Relaxed structures from a DFT study of Ni at the coincidence interface of Mo(110) with Ti-terminated TiN(111)

They can include metastable forms and reference structures, such as a clean host or a free molecule. Learned potentials proposed many of the starting structures, and made any amorphous part.

A periodic cell (Mo83N39NiTi52), relaxed in r2SCAN with the first 40 atoms held:
175
Lattice="7.2762 2.5725 0 -1.819 12.8626 0 1.4082 1.3979 23.1221" pbc="T T T"
N 3.259 3.461 18.85
N 6.189 3.461 18.849
N 0.016 13.747 18.849
N 1.681 6.017 18.855
N 4.643 6.024 18.851
N 7.595 6.029 18.851
N 3.031 8.578 18.867
N 5.992 8.583 18.862
N 7.358 11.148 18.868
N 1.496 11.155 18.86
N 4.421 11.15 18.865
N 2.935 13.741 18.851
N 5.852 13.734 18.855
Ti 1.846 2.611 20.042
Ti 4.768 2.605 20.049
Ti 3.209 5.189 20.025
Ti 6.176 5.189 20.032
Ti 1.546 7.737 20.031
Ti 4.521 7.745 20.024
Ti 7.502 7.755 20.022
Ti 2.92 10.304 20.05
Ti 5.861 10.306 20.041
Ti -0.001 10.304 20.053
Ti 1.472 12.885 20.053
Ti 4.369 12.88 20.054
Ti 5.852 15.462 20.052
Mo 3.229 3.897 22.427
Mo 5.931 3.897 22.409
Mo 2.426 6.517 22.389
Mo 5.132 6.501 22.402
Mo 7.82 6.482 22.423
Mo 1.534 9.121 22.399
Mo 4.26 9.118 22.399
Mo 6.982 9.105 22.392
Mo 0.562 11.66 22.371
Mo 3.323 11.675 22.378
Mo 6.073 11.687 22.39
Mo -0.437 14.193 22.389
Mo 2.311 14.204 22.375
Mo 5.072 14.217 22.37
Mo 0.951 1.242 1.499
Mo 0.05 3.821 1.53
Mo 2.771 3.82 1.522
Mo 5.497 3.817 1.511
Mo 1.89 6.394 1.514
Mo 4.608 6.394 1.525
Mo 0.976 8.971 1.477
Mo 3.71 8.97 1.488
Mo 6.441 8.965 1.499
Mo 0.048 11.54 1.473
Mo 2.781 11.544 1.47
Mo 5.517 11.545 1.473
Mo 1.86 14.106 1.489
Mo 4.591 14.108 1.477
Mo 1.868 2.534 3.733
Mo 4.595 2.533 3.723
Mo 0.959 5.107 3.737
Mo 3.69 5.106 3.736
Mo 6.417 5.105 3.734
Mo 0.053 7.68 3.718
Mo 2.779 7.679 3.727
Mo 5.508 7.681 3.733
Mo -0.855 10.249 3.707
Mo 1.876 10.25 3.709
Mo 4.603 10.252 3.711
Mo 0.957 12.823 3.712
Mo 3.691 12.823 3.708
Mo 5.502 15.397 3.72
Mo 3.69 8.963 5.948
Mo 0.049 11.539 5.947
Mo 2.775 11.536 5.944
Mo 0.961 1.251 5.966
Mo 0.044 3.822 5.971
Mo 2.777 3.823 5.972
Mo 5.501 3.831 5.979
Mo 1.863 6.391 5.965
Mo 4.591 6.397 5.977
Mo 0.958 8.957 5.953
Mo 6.412 8.965 5.958
Mo 5.514 11.53 5.955
Mo 1.874 14.113 5.957
Mo 4.6 14.112 5.951
Mo 1.867 10.247 8.147
Mo 1.873 2.539 8.202
Mo 4.606 2.539 8.195
Mo 0.932 5.092 8.186
Mo 3.644 5.121 8.225
Mo 6.411 5.106 8.213
Mo 0.056 7.643 8.213
Mo 2.744 7.677 8.204
Mo 5.482 7.677 8.202
Mo -0.852 10.25 8.155
Mo 4.577 10.242 8.154
Mo 0.968 12.833 8.175
Mo 3.701 12.829 8.163
Mo 5.518 15.405 8.184
Mo 1.014 1.279 10.41
Mo 2.775 3.816 10.399
Mo 5.537 3.851 10.411
Ni 1.794 6.314 10.447
Mo 4.526 6.354 10.398
Mo 7.329 6.433 10.413
Mo 3.554 8.874 10.402
Mo 6.311 8.929 10.394
Mo 0.855 8.965 10.4
Mo 5.458 11.526 10.384
Mo 0.098 11.581 10.364
Mo 2.785 11.558 10.354
Mo 1.948 14.14 10.398
Mo 4.675 14.147 10.38
Ti 1.816 2.605 12.718
Ti 4.706 2.595 12.723
Ti 0.34 5.188 12.745
Ti 3.274 5.181 12.697
Ti 6.19 5.178 12.722
Ti 1.714 7.732 12.701
Ti 4.691 7.752 12.743
Ti 0.051 10.289 12.749
Ti 1.426 12.872 12.733
Ti 4.364 12.868 12.743
Ti 5.789 15.453 12.728
Ti 3.034 10.293 12.752
Ti 6.016 10.313 12.764
N 3.261 1.738 13.927
N 1.78 4.328 13.914
N 4.699 4.326 13.914
N 7.619 4.319 13.923
N 0.236 6.907 13.902
N 3.188 6.908 13.891
N 6.131 6.902 13.912
N 1.583 9.451 13.911
N 4.547 9.468 13.915
N 0.013 12.019 13.928
N 2.949 12.019 13.925
N 5.9 12.029 13.93
N 4.361 14.595 13.928
Ti 3.225 3.467 15.119
Ti 6.152 3.457 15.123
Ti 1.709 6.049 15.116
Ti 4.642 6.043 15.119
Ti 7.575 6.041 15.126
Ti 0.149 8.599 15.131
Ti 3.09 8.61 15.124
Ti 6.045 8.616 15.132
Ti 1.518 11.17 15.128
Ti 4.468 11.17 15.136
Ti -0.016 13.745 15.122
Ti 2.914 13.74 15.123
Ti 5.852 13.739 15.126
N 1.796 2.598 16.382
N 4.721 2.598 16.384
N 3.2 5.172 16.375
N 6.138 5.172 16.379
N 1.634 7.739 16.386
N 4.584 7.741 16.383
N 7.536 7.743 16.38
N 0.07 10.31 16.395
N 3.011 10.31 16.393
N 5.959 10.313 16.395
N 1.48 12.883 16.392
N 4.41 12.884 16.395
N 5.828 15.459 16.389
Ti 1.749 4.311 17.645
Ti 4.694 4.315 17.648
Ti 3.122 6.873 17.638
Ti 6.075 6.879 17.643
Ti 1.564 9.437 17.645
Ti 4.503 9.437 17.644
Ti 7.449 9.441 17.642
Ti 5.906 12.013 17.649
Ti 7.633 4.315 17.653
Ti 0.048 12.021 17.651
Ti 2.976 12.015 17.65
Ti 1.471 14.602 17.653
Ti 4.399 14.599 17.653

A periodic cell (Mo83N39NiTi52), relaxed in r2SCAN with the first 40 atoms held:
175
Lattice="7.2762 2.5725 0 -1.819 12.8626 0 1.4082 1.3979 23.1221" pbc="T T T"
N 3.259 3.461 18.85
N 6.189 3.461 18.849
N 0.016 13.747 18.849
N 1.681 6.017 18.855
N 4.643 6.024 18.851
N 7.595 6.029 18.851
N 3.031 8.578 18.867
N 5.992 8.583 18.862
N 7.358 11.148 18.868
N 1.496 11.155 18.86
N 4.421 11.15 18.865
N 2.935 13.741 18.851
N 5.852 13.734 18.855
Ti 1.846 2.611 20.042
Ti 4.768 2.605 20.049
Ti 3.209 5.189 20.025
Ti 6.176 5.189 20.032
Ti 1.546 7.737 20.031
Ti 4.521 7.745 20.024
Ti 7.502 7.755 20.022
Ti 2.92 10.304 20.05
Ti 5.861 10.306 20.041
Ti -0.001 10.304 20.053
Ti 1.472 12.885 20.053
Ti 4.369 12.88 20.054
Ti 5.852 15.462 20.052
Mo 3.229 3.897 22.427
Mo 5.931 3.897 22.409
Mo 2.426 6.517 22.389
Mo 5.132 6.501 22.402
Mo 7.82 6.482 22.423
Mo 1.534 9.121 22.399
Mo 4.26 9.118 22.399
Mo 6.982 9.105 22.392
Mo 0.562 11.66 22.371
Mo 3.323 11.675 22.378
Mo 6.073 11.687 22.39
Mo -0.437 14.193 22.389
Mo 2.311 14.204 22.375
Mo 5.072 14.217 22.37
Mo 0.957 1.244 1.501
Mo 0.06 3.824 1.528
Mo 2.78 3.822 1.523
Mo 5.504 3.82 1.51
Mo 1.899 6.397 1.513
Mo 4.618 6.398 1.527
Mo 0.983 8.976 1.479
Mo 3.716 8.974 1.485
Mo 6.448 8.971 1.498
Mo 0.056 11.543 1.472
Mo 2.788 11.548 1.471
Mo 5.523 11.551 1.473
Mo 1.87 14.108 1.488
Mo 4.6 14.113 1.479
Mo 1.886 2.537 3.73
Mo 4.612 2.537 3.728
Mo 0.973 5.114 3.734
Mo 3.706 5.111 3.735
Mo 6.437 5.109 3.737
Mo 0.066 7.687 3.715
Mo 2.791 7.688 3.724
Mo 5.519 7.689 3.728
Mo -0.843 10.258 3.708
Mo 1.888 10.26 3.711
Mo 4.616 10.259 3.712
Mo 0.972 12.829 3.714
Mo 3.704 12.83 3.711
Mo 5.52 15.401 3.72
Mo 0.973 8.976 5.941
Mo 5.526 11.55 5.944
Mo 0.992 1.247 5.979
Mo 0.066 3.828 5.965
Mo 2.796 3.827 5.97
Mo 5.529 3.825 5.972
Mo 1.888 6.403 5.959
Mo 4.614 6.402 5.963
Mo 3.707 8.981 5.957
Mo 6.426 8.982 5.966
Mo 0.077 11.544 5.961
Mo 2.799 11.551 5.95
Mo 1.894 14.116 5.963
Mo 4.625 14.12 5.954
Mo 1.897 2.538 8.2
Mo 4.633 2.539 8.202
Mo 0.965 5.11 8.19
Mo 3.703 5.109 8.198
Mo 6.437 5.107 8.2
Mo 0.059 7.692 8.156
Mo 2.78 7.692 8.171
Mo 5.511 7.689 8.182
Mo -0.821 10.264 8.175
Mo 1.903 10.26 8.178
Mo 4.584 10.296 8.195
Mo 1.037 12.819 8.216
Mo 3.743 12.856 8.157
Mo 5.553 15.407 8.201
Mo 1.032 1.25 10.411
Mo 2.774 3.816 10.409
Mo 5.546 3.825 10.415
Mo 1.825 6.365 10.382
Mo 4.564 6.36 10.39
Mo 7.3 6.375 10.4
Mo 3.669 8.942 10.391
Mo 0.981 9.014 10.393
Mo 6.386 8.961 10.389
Mo 0.16 11.581 10.383
Ni 2.854 11.643 10.352
Mo 5.547 11.56 10.381
Mo 4.68 14.111 10.397
Mo 1.968 14.153 10.389
Ti 1.807 2.595 12.724
Ti 4.701 2.586 12.718
Ti 0.344 5.177 12.732
Ti 3.273 5.176 12.727
Ti 6.184 5.173 12.727
Ti 4.667 7.752 12.741
Ti 3.002 10.306 12.685
Ti 1.41 12.869 12.691
Ti 4.369 12.87 12.749
Ti 5.785 15.452 12.731
Ti 1.701 7.747 12.752
Ti 0.022 10.294 12.76
Ti 5.994 10.306 12.762
N 3.255 1.73 13.919
N 1.775 4.327 13.916
N 4.696 4.32 13.921
N 7.613 4.313 13.926
N 0.223 6.9 13.915
N 3.176 6.907 13.907
N 6.118 6.905 13.911
N 1.578 9.469 13.909
N 4.522 9.474 13.906
N 0.008 12.022 13.929
N 2.939 12.021 13.887
N 5.888 12.026 13.94
N 4.358 14.59 13.929
Ti 3.224 3.462 15.125
Ti 6.145 3.453 15.124
Ti 1.701 6.046 15.131
Ti 4.637 6.045 15.128
Ti 7.57 6.038 15.127
Ti 0.136 8.607 15.136
Ti 3.084 8.615 15.127
Ti 6.035 8.615 15.132
Ti 1.519 11.171 15.112
Ti 4.453 11.169 15.121
Ti -0.019 13.742 15.12
Ti 2.906 13.735 15.114
Ti 5.847 13.738 15.133
N 1.791 2.597 16.382
N 4.718 2.595 16.385
N 3.197 5.168 16.38
N 6.135 5.17 16.38
N 1.629 7.743 16.388
N 4.579 7.743 16.382
N 7.527 7.742 16.381
N 0.068 10.312 16.394
N 3.004 10.313 16.39
N 5.953 10.314 16.39
N 1.476 12.882 16.389
N 4.404 12.882 16.391
N 5.826 15.457 16.389
Ti 1.748 4.31 17.646
Ti 3.122 6.874 17.64
Ti 6.074 6.879 17.644
Ti 1.562 9.438 17.646
Ti 4.501 9.438 17.642
Ti 7.448 9.44 17.643
Ti 0.048 12.02 17.65
Ti 2.974 12.016 17.647
Ti 5.902 12.011 17.649
Ti 4.692 4.314 17.651
Ti 7.632 4.314 17.654
Ti 1.47 14.602 17.651
Ti 4.396 14.597 17.653

A periodic cell (Mo83N39NiTi52), relaxed in r2SCAN with the first 40 atoms held:
175
Lattice="7.2762 2.5725 0 -1.819 12.8626 0 1.4082 1.3979 23.1221" pbc="T T T"
N 3.259 3.461 18.85
N 6.189 3.461 18.849
N 0.016 13.747 18.849
N 1.681 6.017 18.855
N 4.643 6.024 18.851
N 7.595 6.029 18.851
N 3.031 8.578 18.867
N 5.992 8.583 18.862
N 7.358 11.148 18.868
N 1.496 11.155 18.86
N 4.421 11.15 18.865
N 2.935 13.741 18.851
N 5.852 13.734 18.855
Ti 1.846 2.611 20.042
Ti 4.768 2.605 20.049
Ti 3.209 5.189 20.025
Ti 6.176 5.189 20.032
Ti 1.546 7.737 20.031
Ti 4.521 7.745 20.024
Ti 7.502 7.755 20.022
Ti 2.92 10.304 20.05
Ti 5.861 10.306 20.041
Ti -0.001 10.304 20.053
Ti 1.472 12.885 20.053
Ti 4.369 12.88 20.054
Ti 5.852 15.462 20.052
Mo 3.229 3.897 22.427
Mo 5.931 3.897 22.409
Mo 2.426 6.517 22.389
Mo 5.132 6.501 22.402
Mo 7.82 6.482 22.423
Mo 1.534 9.121 22.399
Mo 4.26 9.118 22.399
Mo 6.982 9.105 22.392
Mo 0.562 11.66 22.371
Mo 3.323 11.675 22.378
Mo 6.073 11.687 22.39
Mo -0.437 14.193 22.389
Mo 2.311 14.204 22.375
Mo 5.072 14.217 22.37
Mo 0.955 1.243 1.5
Mo 0.054 3.822 1.528
Mo 2.775 3.82 1.523
Mo 5.501 3.819 1.51
Mo 1.895 6.391 1.514
Mo 4.615 6.395 1.526
Mo 0.981 8.972 1.478
Mo 3.715 8.969 1.486
Mo 6.446 8.968 1.5
Mo 0.052 11.541 1.471
Mo 2.786 11.544 1.471
Mo 5.521 11.546 1.472
Mo 1.866 14.106 1.488
Mo 4.595 14.11 1.479
Mo 1.876 2.533 3.731
Mo 4.602 2.535 3.727
Mo 0.97 5.108 3.737
Mo 3.699 5.106 3.739
Mo 6.427 5.105 3.736
Mo 0.062 7.681 3.716
Mo 2.788 7.681 3.724
Mo 5.515 7.679 3.732
Mo -0.845 10.251 3.706
Mo 1.883 10.251 3.708
Mo 4.612 10.252 3.713
Mo 0.963 12.825 3.713
Mo 3.697 12.824 3.707
Mo 5.511 15.397 3.716
Mo 0.062 11.541 5.947
Mo 2.788 11.541 5.943
Mo 5.517 11.537 5.944
Mo 0.97 1.259 5.974
Mo 0.057 3.825 5.98
Mo 2.787 3.823 5.973
Mo 5.521 3.824 5.971
Mo 1.876 6.393 5.963
Mo 4.604 6.392 5.968
Mo 0.98 8.956 5.957
Mo 3.7 8.958 5.955
Mo 6.43 8.965 5.953
Mo 1.885 14.116 5.96
Mo 4.614 14.114 5.952
Mo 1.886 10.248 8.15
Mo 4.6 10.246 8.147
Mo 1.889 2.537 8.211
Mo 4.624 2.545 8.197
Mo 0.957 5.103 8.21
Mo 3.684 5.095 8.192
Mo 6.399 5.123 8.227
Mo 2.797 7.644 8.223
Mo 0.038 7.669 8.167
Mo 5.492 7.679 8.207
Mo -0.831 10.255 8.152
Mo 0.987 12.836 8.175
Mo 3.714 12.832 8.165
Mo 5.534 15.406 8.188
Mo 1.042 1.292 10.41
Mo 5.559 3.83 10.406
Mo 2.833 3.876 10.419
Mo 1.797 6.356 10.399
Mo 7.302 6.365 10.401
Mo 0.901 8.938 10.4
Mo 3.592 8.943 10.405
Mo 6.295 8.864 10.394
Mo 5.49 11.54 10.371
Mo 0.131 11.576 10.364
Mo 2.813 11.576 10.359
Mo 4.702 14.148 10.383
Mo 1.964 14.153 10.401
Ni 4.585 6.315 10.452
Ti 1.815 2.603 12.721
Ti 4.714 2.602 12.718
Ti 0.35 5.18 12.727
Ti 3.266 5.19 12.737
Ti 6.186 5.18 12.704
Ti 4.658 7.738 12.696
Ti 3.019 10.292 12.749
Ti 6.005 10.301 12.749
Ti 1.425 12.877 12.734
Ti 4.358 12.867 12.742
Ti 5.788 15.454 12.726
Ti 1.693 7.754 12.768
Ti 0.038 10.296 12.753
N 3.259 1.742 13.925
N 1.781 4.33 13.911
N 4.699 4.324 13.917
N 7.617 4.321 13.92
N 0.224 6.899 13.913
N 3.178 6.91 13.897
N 6.119 6.909 13.893
N 1.574 9.465 13.929
N 4.539 9.457 13.906
N 0.01 12.023 13.929
N 2.945 12.022 13.928
N 5.89 12.023 13.925
N 4.361 14.597 13.928
Ti 3.224 3.465 15.124
Ti 6.148 3.464 15.119
Ti 1.705 6.044 15.129
Ti 4.64 6.049 15.115
Ti 7.572 6.043 15.119
Ti 0.135 8.604 15.14
Ti 3.092 8.604 15.13
Ti 6.032 8.614 15.121
Ti 1.516 11.168 15.129
Ti 4.46 11.174 15.132
Ti -0.019 13.744 15.122
Ti 2.912 13.744 15.122
Ti 5.847 13.741 15.126
N 1.792 2.6 16.38
N 4.722 2.598 16.385
N 3.2 5.172 16.378
N 6.136 5.173 16.375
N 1.629 7.742 16.392
N 4.581 7.74 16.382
N 7.528 7.742 16.381
N 0.066 10.312 16.397
N 3.008 10.311 16.395
N 5.954 10.31 16.391
N 1.477 12.886 16.392
N 4.408 12.882 16.394
N 5.827 15.46 16.387
Ti 1.747 4.311 17.646
Ti 4.693 4.314 17.649
Ti 3.122 6.874 17.641
Ti 6.073 6.878 17.64
Ti 1.563 9.438 17.648
Ti 4.502 9.437 17.643
Ti 7.448 9.44 17.642
Ti 5.904 12.012 17.65
Ti 7.632 4.316 17.651
Ti 0.048 12.021 17.652
Ti 2.974 12.017 17.65
Ti 1.47 14.604 17.653
Ti 4.398 14.598 17.652

A periodic cell (Mo83N39NiTi52), relaxed in r2SCAN with the first 40 atoms held:
175
Lattice="7.2762 2.5725 0 -1.819 12.8626 0 1.4082 1.3979 23.1221" pbc="T T T"
N 3.259 3.461 18.85
N 6.189 3.461 18.849
N 0.016 13.747 18.849
N 1.681 6.017 18.855
N 4.643 6.024 18.851
N 7.595 6.029 18.851
N 3.031 8.578 18.867
N 5.992 8.583 18.862
N 7.358 11.148 18.868
N 1.496 11.155 18.86
N 4.421 11.15 18.865
N 2.935 13.741 18.851
N 5.852 13.734 18.855
Ti 1.846 2.611 20.042
Ti 4.768 2.605 20.049
Ti 3.209 5.189 20.025
Ti 6.176 5.189 20.032
Ti 1.546 7.737 20.031
Ti 4.521 7.745 20.024
Ti 7.502 7.755 20.022
Ti 2.92 10.304 20.05
Ti 5.861 10.306 20.041
Ti -0.001 10.304 20.053
Ti 1.472 12.885 20.053
Ti 4.369 12.88 20.054
Ti 5.852 15.462 20.052
Mo 3.229 3.897 22.427
Mo 5.931 3.897 22.409
Mo 2.426 6.517 22.389
Mo 5.132 6.501 22.402
Mo 7.82 6.482 22.423
Mo 1.534 9.121 22.399
Mo 4.26 9.118 22.399
Mo 6.982 9.105 22.392
Mo 0.562 11.66 22.371
Mo 3.323 11.675 22.378
Mo 6.073 11.687 22.39
Mo -0.437 14.193 22.389
Mo 2.311 14.204 22.375
Mo 5.072 14.217 22.37
Mo 0.945 1.241 1.5
Mo 0.046 3.821 1.529
Mo 2.767 3.819 1.523
Mo 5.493 3.816 1.509
Mo 1.883 6.393 1.513
Mo 4.604 6.393 1.527
Mo 0.972 8.972 1.48
Mo 3.705 8.967 1.487
Mo 6.436 8.967 1.499
Mo 0.043 11.54 1.471
Mo 2.778 11.543 1.47
Mo 5.513 11.544 1.472
Mo 1.857 14.104 1.487
Mo 4.587 14.107 1.479
Mo 1.862 2.531 3.728
Mo 4.586 2.533 3.726
Mo 0.951 5.107 3.734
Mo 3.68 5.104 3.735
Mo 6.41 5.105 3.736
Mo 0.044 7.678 3.721
Mo 2.772 7.68 3.727
Mo 5.497 7.68 3.732
Mo -0.862 10.249 3.707
Mo 1.866 10.25 3.707
Mo 4.595 10.251 3.714
Mo 0.951 12.822 3.713
Mo 3.682 12.821 3.708
Mo 5.494 15.394 3.718
Mo 0.948 8.962 5.943
Mo 0.036 11.535 5.947
Mo 0.951 1.248 5.963
Mo 0.035 3.821 5.97
Mo 2.757 3.829 5.981
Mo 5.493 3.822 5.97
Mo 1.85 6.396 5.972
Mo 4.579 6.393 5.967
Mo 3.673 8.963 5.954
Mo 6.4 8.961 5.96
Mo 2.773 11.53 5.955
Mo 5.492 11.529 5.952
Mo 1.86 14.11 5.956
Mo 4.589 14.108 5.952
Mo 1.844 10.244 8.148
Mo 1.858 2.534 8.199
Mo 4.592 2.537 8.194
Mo 0.892 5.119 8.219
Mo 3.658 5.104 8.211
Mo 6.398 5.107 8.204
Mo 0.003 7.673 8.195
Mo 2.735 7.678 8.19
Mo 5.46 7.663 8.181
Mo -0.866 10.248 8.155
Mo 4.595 10.216 8.2
Mo 0.956 12.83 8.174
Mo 3.681 12.825 8.165
Mo 5.5 15.403 8.185
Mo 1 1.266 10.408
Mo 2.754 3.836 10.409
Mo 5.512 3.838 10.413
Mo 1.762 6.345 10.396
Mo 4.557 6.417 10.405
Mo 7.27 6.371 10.387
Mo 0.823 8.886 10.406
Mo 3.555 8.932 10.391
Ni 6.292 8.9 10.435
Mo 2.756 11.542 10.364
Mo 0.083 11.568 10.355
Mo 5.418 11.558 10.384
Mo 1.926 14.141 10.397
Mo 4.648 14.15 10.381
Ti 1.808 2.599 12.723
Ti 4.705 2.594 12.726
Ti 0.349 5.18 12.689
Ti 3.28 5.18 12.725
Ti 6.19 5.179 12.718
Ti 6.033 10.297 12.71
Ti 1.429 12.87 12.733
Ti 4.371 12.864 12.744
Ti 5.787 15.448 12.728
Ti 1.742 7.752 12.762
Ti 4.676 7.756 12.753
Ti 0.06 10.29 12.75
Ti 3.052 10.301 12.758
N 3.259 1.736 13.927
N 1.777 4.332 13.906
N 4.701 4.324 13.92
N 7.619 4.315 13.924
N 0.246 6.905 13.89
N 3.196 6.901 13.915
N 6.13 6.903 13.909
N 1.59 9.464 13.921
N 4.561 9.475 13.909
N 0.016 12.017 13.927
N 2.957 12.023 13.928
N 5.907 12.017 13.917
N 4.363 14.592 13.929
Ti 3.227 3.461 15.124
Ti 6.153 3.458 15.123
Ti 1.706 6.043 15.118
Ti 4.646 6.044 15.128
Ti 7.576 6.043 15.119
Ti 0.145 8.604 15.128
Ti 3.105 8.614 15.136
Ti 6.049 8.62 15.118
Ti 1.525 11.166 15.131
Ti 4.478 11.169 15.129
Ti -0.015 13.741 15.122
Ti 2.917 13.739 15.124
Ti 5.854 13.741 15.125
N 1.794 2.598 16.381
N 4.722 2.597 16.385
N 3.203 5.17 16.379
N 6.142 5.17 16.38
N 1.637 7.741 16.387
N 4.59 7.742 16.383
N 7.535 7.743 16.376
N 0.072 10.31 16.394
N 3.015 10.313 16.397
N 5.963 10.311 16.389
N 1.481 12.885 16.393
N 4.412 12.882 16.394
N 5.83 15.456 16.389
Ti 1.75 4.312 17.644
Ti 3.123 6.873 17.641
Ti 6.076 6.879 17.641
Ti 1.565 9.438 17.647
Ti 4.506 9.437 17.643
Ti 7.45 9.44 17.64
Ti 5.907 12.012 17.648
Ti 4.696 4.313 17.651
Ti 7.634 4.314 17.652
Ti 0.05 12.02 17.651
Ti 2.977 12.016 17.65
Ti 1.471 14.603 17.654
Ti 4.399 14.598 17.652

A periodic cell (Mo83N39NiTi52), relaxed in r2SCAN with the first 40 atoms held:
175
Lattice="7.2762 2.5725 0 -1.819 12.8626 0 1.4082 1.3979 23.1221" pbc="T T T"
N 3.259 3.461 18.85
N 6.189 3.461 18.849
N 0.016 13.747 18.849
N 1.681 6.017 18.855
N 4.643 6.024 18.851
N 7.595 6.029 18.851
N 3.031 8.578 18.867
N 5.992 8.583 18.862
N 7.358 11.148 18.868
N 1.496 11.155 18.86
N 4.421 11.15 18.865
N 2.935 13.741 18.851
N 5.852 13.734 18.855
Ti 1.846 2.611 20.042
Ti 4.768 2.605 20.049
Ti 3.209 5.189 20.025
Ti 6.176 5.189 20.032
Ti 1.546 7.737 20.031
Ti 4.521 7.745 20.024
Ti 7.502 7.755 20.022
Ti 2.92 10.304 20.05
Ti 5.861 10.306 20.041
Ti -0.001 10.304 20.053
Ti 1.472 12.885 20.053
Ti 4.369 12.88 20.054
Ti 5.852 15.462 20.052
Mo 3.229 3.897 22.427
Mo 5.931 3.897 22.409
Mo 2.426 6.517 22.389
Mo 5.132 6.501 22.402
Mo 7.82 6.482 22.423
Mo 1.534 9.121 22.399
Mo 4.26 9.118 22.399
Mo 6.982 9.105 22.392
Mo 0.562 11.66 22.371
Mo 3.323 11.675 22.378
Mo 6.073 11.687 22.39
Mo -0.437 14.193 22.389
Mo 2.311 14.204 22.375
Mo 5.072 14.217 22.37
Mo 0.95 1.243 1.499
Mo 0.051 3.822 1.53
Mo 2.77 3.821 1.521
Mo 5.495 3.818 1.511
Mo 1.889 6.396 1.515
Mo 4.608 6.396 1.525
Mo 0.974 8.975 1.477
Mo 3.708 8.972 1.486
Mo 6.44 8.969 1.498
Mo 0.046 11.542 1.472
Mo 2.78 11.548 1.47
Mo 5.515 11.548 1.474
Mo 1.861 14.107 1.488
Mo 4.592 14.11 1.477
Mo 1.871 2.534 3.733
Mo 4.598 2.536 3.725
Mo 0.959 5.112 3.732
Mo 3.692 5.109 3.737
Mo 6.42 5.108 3.733
Mo 0.049 7.686 3.718
Mo 2.775 7.687 3.723
Mo 5.502 7.686 3.73
Mo -0.858 10.258 3.709
Mo 1.872 10.257 3.708
Mo 4.601 10.257 3.71
Mo 0.956 12.828 3.715
Mo 3.685 12.828 3.71
Mo 5.503 15.4 3.719
Mo 2.775 11.546 5.944
Mo 5.496 11.546 5.94
Mo 0.958 1.252 5.967
Mo 0.043 3.825 5.967
Mo 2.775 3.823 5.971
Mo 5.512 3.817 5.981
Mo 1.863 6.4 5.959
Mo 4.591 6.398 5.962
Mo 0.953 8.98 5.953
Mo 3.673 8.981 5.963
Mo 6.413 8.974 5.955
Mo 0.048 11.547 5.952
Mo 1.873 14.117 5.959
Mo 4.602 14.114 5.965
Mo 1.869 2.532 8.204
Mo 4.608 2.54 8.206
Mo 0.94 5.108 8.192
Mo 3.673 5.105 8.197
Mo 6.41 5.106 8.2
Mo 0.028 7.691 8.161
Mo 2.752 7.691 8.173
Mo 5.479 7.684 8.181
Mo -0.854 10.256 8.179
Mo 1.831 10.296 8.199
Mo 4.583 10.264 8.154
Mo 3.695 12.835 8.182
Mo 0.983 12.853 8.16
Mo 5.55 15.386 8.222
Mo 0.997 1.275 10.4
Mo 2.754 3.81 10.411
Mo 5.513 3.808 10.412
Mo 1.8 6.355 10.386
Mo 4.525 6.366 10.392
Mo 7.265 6.375 10.401
Mo 6.345 8.941 10.385
Mo 0.921 8.957 10.393
Mo 3.629 8.97 10.398
Ni 0.086 11.638 10.353
Mo 2.801 11.57 10.376
Mo 5.52 11.6 10.379
Mo 1.898 14.097 10.406
Mo 4.67 14.152 10.391
Ti 1.802 2.586 12.716
Ti 4.703 2.589 12.726
Ti 0.352 5.173 12.731
Ti 3.274 5.172 12.728
Ti 6.182 5.168 12.723
Ti 1.715 7.746 12.749
Ti 4.683 7.744 12.74
Ti 0.059 10.3 12.688
Ti 1.446 12.868 12.741
Ti 4.36 12.87 12.744
Ti 5.78 15.444 12.697
Ti 3.042 10.293 12.771
Ti 6.019 10.31 12.754
N 3.261 1.727 13.925
N 1.778 4.322 13.916
N 4.698 4.315 13.922
N 7.617 4.306 13.917
N 0.234 6.902 13.91
N 3.186 6.902 13.91
N 6.127 6.9 13.913
N 1.579 9.465 13.916
N 4.553 9.466 13.922
N 0.014 12.017 13.889
N 2.956 12.021 13.94
N 5.914 12.036 13.91
N 4.364 14.593 13.927
Ti 3.223 3.454 15.123
Ti 6.154 3.454 15.12
Ti 1.705 6.043 15.13
Ti 4.643 6.039 15.129
Ti 7.576 6.034 15.126
Ti 0.146 8.609 15.127
Ti 3.097 8.609 15.137
Ti 6.042 8.617 15.133
Ti 1.517 11.166 15.12
Ti 4.474 11.176 15.133
Ti -0.017 13.736 15.114
Ti 2.919 13.737 15.13
Ti 5.864 13.74 15.108
N 1.794 2.595 16.382
N 4.722 2.595 16.386
N 3.201 5.167 16.379
N 6.139 5.167 16.38
N 1.634 7.741 16.387
N 4.585 7.74 16.384
N 7.534 7.738 16.381
N 0.07 10.312 16.391
N 3.014 10.313 16.393
N 5.962 10.314 16.391
N 1.479 12.882 16.389
N 4.414 12.884 16.392
N 5.83 15.455 16.387
Ti 1.749 4.31 17.647
Ti 3.123 6.873 17.643
Ti 6.076 6.878 17.642
Ti 1.565 9.438 17.645
Ti 4.505 9.437 17.646
Ti 7.45 9.441 17.642
Ti 0.049 12.02 17.649
Ti 5.906 12.013 17.647
Ti 4.694 4.313 17.651
Ti 7.634 4.313 17.65
Ti 2.975 12.014 17.65
Ti 1.47 14.601 17.654
Ti 4.401 14.597 17.651
